Relaxed surfaces of Sc2Si2S2SrY (Pmmn)

Miller indices refer to the conventional cell with roughly a = 4.0 Å, b = 3.8 Å, c = 21.5 Å. A slab's termination, or an adsorbate's site, needn't be the most stable one. Unless it was free, the lattice is the bulk crystal's, which may come from another functional.

A (001) slab (4 S, 4 Sc, 4 Si, 2 Sr and 2 Y atoms), relaxed in r2SCAN:
16
Lattice="3.8458 0 0 0 4.0707 0 0 0 33.868" pbc="T T F"
Sr 2.884 1.018 7.744
S 0.961 3.053 7.804
S 2.884 1.018 10.606
Y 0.961 3.053 10.741
Sc 2.884 1.018 13.188
Si 0.961 3.053 13.653
Si 2.884 3.053 15.281
Sc 0.961 1.018 15.834
Sc 2.884 3.053 18.034
Si 0.961 1.018 18.587
Si 2.884 1.018 20.216
Sc 0.961 3.053 20.68
Y 2.884 1.018 23.127
S 0.961 3.053 23.262
S 2.884 1.018 26.064
Sr 0.961 3.053 26.124

A (001) slab with S2Sc4Si4Y2 beyond the crystal's formula (6 S, 8 Sc, 8 Si, 2 Sr and 4 Y atoms), relaxed in r2SCAN:
28
Lattice="3.8458 0 0 0 4.0707 0 0 0 49.5043" pbc="T T F"
S 2.884 1.018 7.574
Y 0.961 3.053 7.97
Sc 2.884 1.018 10.247
Si 0.961 3.053 10.765
Si 2.884 3.053 12.382
Sc 0.961 1.018 12.929
Sc 2.884 3.053 15.133
Si 0.961 1.018 15.682
Si 2.884 1.018 17.311
Sc 0.961 3.053 17.778
Y 2.884 1.018 20.222
S 0.961 3.053 20.358
S 2.884 1.018 23.137
Sr 0.961 3.053 23.265
Sr 2.884 1.018 26.24
S 0.961 3.053 26.367
S 2.884 1.018 29.147
Y 0.961 3.053 29.283
Sc 2.884 1.018 31.726
Si 0.961 3.053 32.194
Si 2.884 3.053 33.822
Sc 0.961 1.018 34.372
Sc 2.884 3.053 36.576
Si 0.961 1.018 37.123
Si 2.884 1.018 38.74
Sc 0.961 3.053 39.258
Y 2.884 1.018 41.535
S 0.961 3.053 41.93

A (001) slab with S2Sr2 beyond the crystal's formula (6 S, 4 Sc, 4 Si, 4 Sr and 2 Y atoms), relaxed in r2SCAN:
20
Lattice="3.8458 0 0 0 4.0707 0 0 0 40.0805" pbc="T T F"
S 2.884 1.018 7.73
Sr 0.961 3.053 7.834
Sr 2.884 1.018 10.803
S 0.961 3.053 10.916
S 2.884 1.018 13.714
Y 0.961 3.053 13.844
Sc 2.884 1.018 16.292
Si 0.961 3.053 16.758
Si 2.884 3.053 18.387
Sc 0.961 1.018 18.94
Sc 2.884 3.053 21.141
Si 0.961 1.018 21.693
Si 2.884 1.018 23.323
Sc 0.961 3.053 23.789
Y 2.884 1.018 26.237
S 0.961 3.053 26.367
S 2.884 1.018 29.164
Sr 0.961 3.053 29.278
Sr 2.884 1.018 32.247
S 0.961 3.053 32.35
